Relaxed structures: P4/mmm Ba2Nb5O9(001) on Pm-3m YZn(100)

4 cells of Ba2Nb5O9(001) on 5 of YZn(100), with [010] along [012]; the film is strained by −4.7% and −4.7% in the plane and +3.4% along its normal. The learned potential PET-MAD placed the film on the substrate, for up to three pairs of terminations. DFT then relaxed up to 6 Å on each side of the interface, with the rest of the substrate held and the rest of the film rigid, and the same atoms of each slab alone.

The interface (8 Ba, 20 Nb, 36 O, 20 Y and 20 Zn atoms), relaxed in r2SCAN+rVV10:
104
Lattice="3.5529 7.1059 0 -7.1059 3.5529 0 0 0 38.4" pbc="T T F"
Zn -1.776 1.773 6.728
Zn -5.329 5.325 6.728
Zn -1.776 5.325 6.728
Zn 1.777 5.326 6.728
Zn -1.776 8.879 6.728
Y -3.555 3.548 8.331
Y -0.002 3.548 8.331
Y -3.555 7.101 8.331
Y -0.002 7.101 8.331
Y 3.551 7.101 8.331
Zn -1.774 1.778 10.123
Zn -5.327 5.331 10.123
Zn -1.774 5.331 10.123
Zn 1.779 5.331 10.123
Zn -1.774 8.884 10.123
Y 0 0 11.886
Y -3.553 3.553 11.886
Y 0 3.553 11.886
Y -3.553 7.106 11.886
Y 0 7.106 11.886
Zn -1.776 1.776 13.663
Zn -5.329 5.329 13.663
Zn -1.776 5.329 13.663
Zn 1.776 5.329 13.663
Zn -1.776 8.882 13.663
Y -0.001 7.107 15.345
Y -3.512 3.554 15.423
Y -0.04 3.553 15.422
Y -3.554 7.147 15.422
Y -3.553 10.618 15.423
Zn -5.329 5.329 17.108
Zn -1.995 1.48 17.37
Zn 1.477 5.55 17.372
Zn -1.563 5.627 17.368
Zn -1.483 8.67 17.366
Y -0.138 3.293 18.763
Y -3.417 3.816 18.768
Y -3.816 7.245 18.764
Y -3.294 10.524 18.766
Y -0.007 7.111 19.64
O -0.055 2.86 21.057
O -6.411 3.509 21.059
O -3.509 4.259 21.06
O -4.257 7.161 21.057
Nb -0.971 1.105 21.193
O -2.836 1.691 21.237
Nb -4.657 2.593 21.196
Nb 1.094 4.526 21.192
O -0.727 5.428 21.24
Nb -2.591 6.013 21.195
O 1.679 6.39 21.237
O -1.69 7.834 21.24
Nb 0.012 2.701 23.213
Nb -6.253 3.577 23.215
Nb -3.575 4.418 23.216
Nb -4.417 7.095 23.213
Nb -2.663 1.778 23.392
O -1.781 3.559 23.377
O -5.334 5.336 23.362
Nb -0.899 5.34 23.394
Nb 1.767 6.218 23.392
O -0.005 7.112 23.441
Nb -1.777 8.007 23.394
O -3.558 8.889 23.377
Nb -0.889 0.899 25.386
Nb -4.45 2.676 25.386
O 0.011 2.663 25.402
O -6.215 3.575 25.404
Nb 0.887 4.442 25.386
O -3.574 4.455 25.404
Nb -2.675 6.22 25.386
O -4.454 7.096 25.402
O -2.666 1.801 25.523
O -0.897 5.318 25.524
O 1.789 6.22 25.522
O -1.8 8.004 25.524
Ba -1.781 3.56 27.486
Ba -5.334 5.337 27.486
Ba -0.004 7.113 27.486
Ba -3.557 8.89 27.486
O -0.895 0.893 27.617
O -4.448 2.67 27.617
O 0.882 4.446 27.617
O -2.671 6.223 27.617
Nb -0.894 0.894 29.644
Nb -4.447 2.671 29.644
Nb 0.883 4.447 29.644
Nb -2.67 6.224 29.644
O -2.67 1.781 29.668
O -0.005 2.67 29.669
O -6.223 3.558 29.668
O -3.558 4.446 29.669
O -0.894 5.334 29.668
O 1.772 6.223 29.669
O -4.447 7.111 29.668
O -1.781 7.999 29.669
O -0.894 0.89 31.695
O -4.447 2.666 31.695
Ba -1.779 3.563 31.676
O 0.882 4.443 31.695
Ba -5.332 5.34 31.676
O -2.671 6.219 31.695
Ba -0.003 7.116 31.676
Ba -3.556 8.893 31.676

The strained slab of P4/mmm Ba2Nb5O9(001) alone (8 Ba, 20 Nb and 36 O atoms), relaxed in r2SCAN+rVV10:
64
Lattice="3.5529 7.1059 0 -7.1059 3.5529 0 0 0 24" pbc="T T F"
O -2.675 1.788 6.729
O -0.009 2.677 6.729
O -6.227 3.567 6.729
O -3.564 4.455 6.729
O -0.897 5.343 6.729
O 1.766 6.231 6.729
O -4.451 7.118 6.729
O -1.785 8.006 6.729
Nb -0.898 0.901 6.775
Nb -4.451 2.678 6.775
Nb 0.879 4.454 6.775
Nb -2.674 6.231 6.774
Nb -2.674 1.789 8.825
Nb -0.009 2.677 8.824
Nb -6.226 3.565 8.824
Nb -3.562 4.454 8.824
Nb -0.897 5.342 8.824
Nb 1.767 6.23 8.824
Nb -4.451 7.119 8.824
Nb -1.786 8.006 8.824
O -1.786 3.566 9.007
O -5.339 5.342 9.007
O -0.009 7.119 9.007
O -3.562 8.895 9.007
Nb -0.898 0.901 10.971
O -2.674 1.789 11.017
Nb -4.451 2.677 10.971
O -0.01 2.677 11.017
O -6.227 3.566 11.017
O -3.563 4.454 11.017
Nb 0.879 4.454 10.971
O -0.898 5.342 11.018
Nb -2.674 6.23 10.971
O 1.767 6.23 11.017
O -4.451 7.119 11.017
O -1.786 8.007 11.017
Ba -1.785 3.566 13.04
Ba -5.338 5.343 13.04
Ba -0.009 7.119 13.04
Ba -3.562 8.896 13.04
O -0.899 0.899 13.172
O -4.452 2.676 13.172
O 0.877 4.452 13.172
O -2.676 6.229 13.172
Nb -0.898 0.9 15.198
O -2.675 1.787 15.223
Nb -4.451 2.677 15.198
O -0.009 2.675 15.223
O -6.228 3.564 15.223
O -3.562 4.452 15.223
Nb 0.878 4.453 15.198
O -0.898 5.34 15.223
Nb -2.675 6.229 15.198
O 1.767 6.228 15.223
O -4.451 7.117 15.223
O -1.786 8.005 15.223
O -0.899 0.896 17.249
O -4.452 2.672 17.249
Ba -1.784 3.569 17.231
O 0.878 4.449 17.249
Ba -5.336 5.346 17.231
O -2.675 6.225 17.249
Ba -0.007 7.122 17.231
Ba -3.56 8.898 17.231

The interface (8 Ba, 20 Nb, 36 O, 20 Y and 20 Zn atoms), relaxed in r2SCAN+rVV10:
104
Lattice="3.5529 7.1059 0 -7.1059 3.5529 0 0 0 38.4" pbc="T T F"
Y -3.556 3.548 6.805
Y -0.003 3.548 6.805
Y -3.556 7.101 6.805
Y -0.003 7.101 6.805
Y 3.55 7.101 6.805
Zn -1.778 1.776 8.436
Zn -5.331 5.329 8.436
Zn -1.778 5.329 8.436
Zn 1.775 5.329 8.436
Zn -1.778 8.882 8.436
Y -0.001 0 10.277
Y -3.553 3.553 10.277
Y 0 3.553 10.277
Y -3.553 7.106 10.277
Y 0 7.106 10.277
Zn -1.776 1.776 12.035
Zn -5.329 5.329 12.035
Zn -1.776 5.329 12.035
Zn 1.776 5.329 12.035
Zn -1.776 8.882 12.035
Y 0 0 13.811
Y -3.553 3.553 13.811
Y 0 3.553 13.811
Y -3.553 7.106 13.811
Y 0 7.106 13.811
Zn -5.361 5.325 15.48
Zn -1.77 5.298 15.482
Zn 1.77 5.359 15.481
Zn -1.745 8.887 15.481
Zn -1.775 1.777 15.699
Y -3.556 7.104 17.125
Y -3.701 3.496 17.412
Y -6.951 3.607 17.404
Y -0.056 3.706 17.415
Y 0.053 6.956 17.407
Zn -1.773 1.771 18.443
Zn 2.036 5.096 18.995
Zn -5.089 5.583 18.996
Zn -2.032 5.577 18.997
Zn -2.023 8.626 18.996
Nb -1.776 1.778 21.044
Nb -3.555 7.106 21.033
Nb -5.33 3.552 21.087
Nb 0 5.331 21.087
O -0.052 0.768 21.171
O -3.501 2.785 21.169
O -0.767 3.502 21.169
O 1.861 4.607 21.161
O -4.607 5.414 21.161
O -1.862 6.052 21.161
O 0.769 7.158 21.169
O -2.499 8.796 21.162
Nb -0.001 0.883 23.249
Nb -3.551 2.669 23.249
Nb -0.884 3.552 23.249
Nb 0.883 7.107 23.248
Nb 1.776 4.453 23.261
Nb -4.453 5.329 23.261
Nb -1.775 6.205 23.26
Nb -2.653 8.883 23.261
O 0.886 2.668 23.361
O -2.668 4.44 23.362
O 2.668 6.219 23.362
O -0.887 7.991 23.362
Nb -1.777 1.776 25.343
Nb -5.33 3.553 25.336
Nb 0 5.329 25.336
Nb -3.553 7.106 25.343
O -0.002 0.884 25.433
O -3.551 2.669 25.433
O -0.884 3.55 25.433
O 1.779 4.446 25.427
O -4.446 5.332 25.427
O -1.779 6.213 25.427
O 0.884 7.108 25.432
O -2.66 8.879 25.427
Ba 0.889 2.665 27.444
Ba -2.664 4.442 27.444
Ba 2.665 6.218 27.444
Ba -0.888 7.995 27.444
O -1.778 1.775 27.575
O -5.331 3.551 27.575
O -0.002 5.328 27.575
O -3.554 7.104 27.575
O -0.001 0.886 29.626
Nb -1.777 1.776 29.602
O -3.554 2.663 29.626
Nb -5.33 3.552 29.602
O -0.888 3.551 29.627
O 1.776 4.439 29.626
O -4.441 5.327 29.627
Nb 0 5.329 29.602
O -1.777 6.216 29.626
Nb -3.553 7.105 29.602
O 0.888 7.104 29.627
O -2.665 8.88 29.627
Ba 0.891 2.668 31.634
Ba -2.662 4.445 31.634
Ba 2.667 6.221 31.634
Ba -0.886 7.997 31.634
O -1.778 1.771 31.653
O -5.331 3.548 31.653
O -0.001 5.324 31.653
O -3.554 7.101 31.653

The interface (8 Ba, 20 Nb, 36 O, 20 Y and 20 Zn atoms), relaxed in r2SCAN+rVV10:
104
Lattice="3.5529 7.1059 0 -7.1059 3.5529 0 0 0 40.32" pbc="T T F"
Y -3.556 3.548 7.355
Y -0.003 3.548 7.355
Y -3.556 7.101 7.355
Y -0.003 7.101 7.355
Y 3.55 7.101 7.355
Zn -1.778 1.776 8.986
Zn -5.331 5.329 8.986
Zn -1.778 5.329 8.986
Zn 1.775 5.329 8.986
Zn -1.778 8.882 8.986
Y -0.001 0 10.828
Y -3.553 3.553 10.828
Y 0 3.553 10.828
Y -3.553 7.106 10.828
Y 0 7.106 10.828
Zn -1.776 1.776 12.585
Zn -5.329 5.329 12.585
Zn -1.776 5.329 12.585
Zn 1.776 5.329 12.585
Zn -1.776 8.882 12.585
Y 0 0 14.361
Y -3.553 3.553 14.361
Y 0 3.553 14.361
Y -3.553 7.106 14.361
Y 0 7.106 14.361
Zn -1.785 1.778 16.031
Zn -5.307 5.293 16.114
Zn 1.733 5.299 16.125
Zn -1.739 5.354 16.105
Zn -1.807 8.926 16.121
Y 0.03 3.422 17.809
Y -3.439 3.611 17.806
Y 3.419 7.073 17.813
Y -0.054 7.218 17.808
Y -3.549 7.102 18.004
Zn -5.354 5.064 19.401
Zn -1.493 5.297 19.422
Zn 1.508 5.328 19.365
Zn -1.759 9.164 19.374
Zn -1.828 1.794 19.576
Ba 0.654 2.81 22.279
Ba -2.962 4.45 22.298
Ba 2.551 6.297 22.313
Ba -1.063 7.951 22.324
O -1.971 1.821 22.624
O -5.549 3.612 22.649
O -0.228 5.373 22.648
O -3.758 7.147 22.646
Nb -1.984 1.823 24.548
Nb -3.764 7.151 24.548
O -0.211 0.936 24.622
O -3.764 2.707 24.598
Nb -5.54 3.602 24.556
O -1.101 3.598 24.616
O 1.563 4.484 24.613
O -4.648 5.374 24.625
Nb -0.212 5.374 24.556
O -1.986 6.269 24.626
O 0.68 7.151 24.603
O -2.878 8.931 24.615
O -1.993 1.823 26.638
O -5.538 3.597 26.648
O -0.21 5.377 26.647
Ba 0.678 2.711 26.656
Ba -2.876 4.489 26.656
Ba 2.454 6.263 26.656
O -3.766 7.156 26.65
Ba -1.101 8.04 26.656
O -0.212 0.935 28.742
O -3.765 2.711 28.742
O -1.1 3.599 28.743
O 1.565 4.488 28.742
O -4.653 5.376 28.743
O -1.988 6.264 28.742
O 0.676 7.152 28.743
O -2.877 8.929 28.743
Nb -1.988 1.823 28.821
Nb -5.541 3.599 28.821
Nb -0.211 5.376 28.821
Nb -3.764 7.152 28.821
O 0.678 2.711 30.758
O -2.875 4.487 30.758
O 2.454 6.263 30.758
O -1.099 8.04 30.758
Nb -0.207 0.932 30.932
Nb -3.76 2.709 30.932
Nb -1.1 3.597 30.933
Nb 1.57 4.485 30.932
Nb -4.653 5.373 30.933
Nb -1.983 6.262 30.932
Nb 0.676 7.149 30.933
Nb -2.876 8.926 30.933
Nb -1.986 1.829 32.942
Nb -5.539 3.605 32.942
Nb -0.21 5.381 32.942
Nb -3.762 7.158 32.942
O -0.212 0.935 33.044
O -3.764 2.711 33.044
O -1.1 3.603 33.045
O 1.565 4.488 33.044
O -4.653 5.379 33.045
O -1.988 6.264 33.044
O 0.677 7.156 33.045
O -2.876 8.932 33.045

The strained slab of P4/mmm Ba2Nb5O9(001) alone (8 Ba, 20 Nb and 36 O atoms), relaxed in r2SCAN+rVV10:
64
Lattice="3.5529 7.1059 0 -7.1059 3.5529 0 0 0 24" pbc="T T F"
Ba 0.66 2.714 6.74
Ba -2.893 4.49 6.74
Ba 2.436 6.267 6.74
Ba -1.117 8.043 6.74
O -2.005 1.825 6.806
O -5.558 3.601 6.806
O -0.229 5.378 6.806
O -3.781 7.154 6.806
O -0.229 0.936 8.783
Nb -2.005 1.825 8.792
O -3.781 2.714 8.783
Nb -5.558 3.601 8.792
O -1.116 3.601 8.783
O 1.548 4.49 8.783
O -4.67 5.378 8.783
Nb -0.229 5.378 8.792
O -2.005 6.265 8.783
Nb -3.782 7.154 8.792
O 0.659 7.154 8.783
O -2.893 8.931 8.783
O -2.005 1.825 10.828
O -5.558 3.601 10.828
O -0.229 5.378 10.828
O -3.782 7.154 10.828
Ba 0.659 2.713 10.924
Ba -2.893 4.489 10.925
Ba 2.436 6.266 10.925
Ba -1.117 8.042 10.924
O -0.229 0.936 12.95
Nb -2.005 1.824 13.028
O -3.782 2.713 12.95
Nb -5.558 3.601 13.028
O -1.117 3.601 12.951
O 1.548 4.489 12.95
O -4.67 5.378 12.951
Nb -0.228 5.377 13.028
O -2.005 6.266 12.95
Nb -3.781 7.154 13.028
O 0.659 7.154 12.951
O -2.894 8.931 12.951
O 0.661 2.712 14.965
O -2.892 4.489 14.965
O 2.437 6.265 14.965
O -1.116 8.041 14.965
Nb -0.224 0.934 15.14
Nb -3.777 2.71 15.14
Nb -1.117 3.598 15.141
Nb 1.553 4.487 15.14
Nb -4.67 5.375 15.141
Nb -2 6.263 15.14
Nb 0.659 7.151 15.141
Nb -2.893 8.928 15.141
Nb -2.003 1.83 17.15
Nb -5.556 3.607 17.15
Nb -0.227 5.383 17.15
Nb -3.779 7.16 17.15
O -0.229 0.936 17.252
O -3.781 2.713 17.252
O -1.117 3.604 17.253
O 1.548 4.489 17.252
O -4.67 5.381 17.253
O -2.005 6.266 17.252
O 0.66 7.157 17.253
O -2.893 8.934 17.253
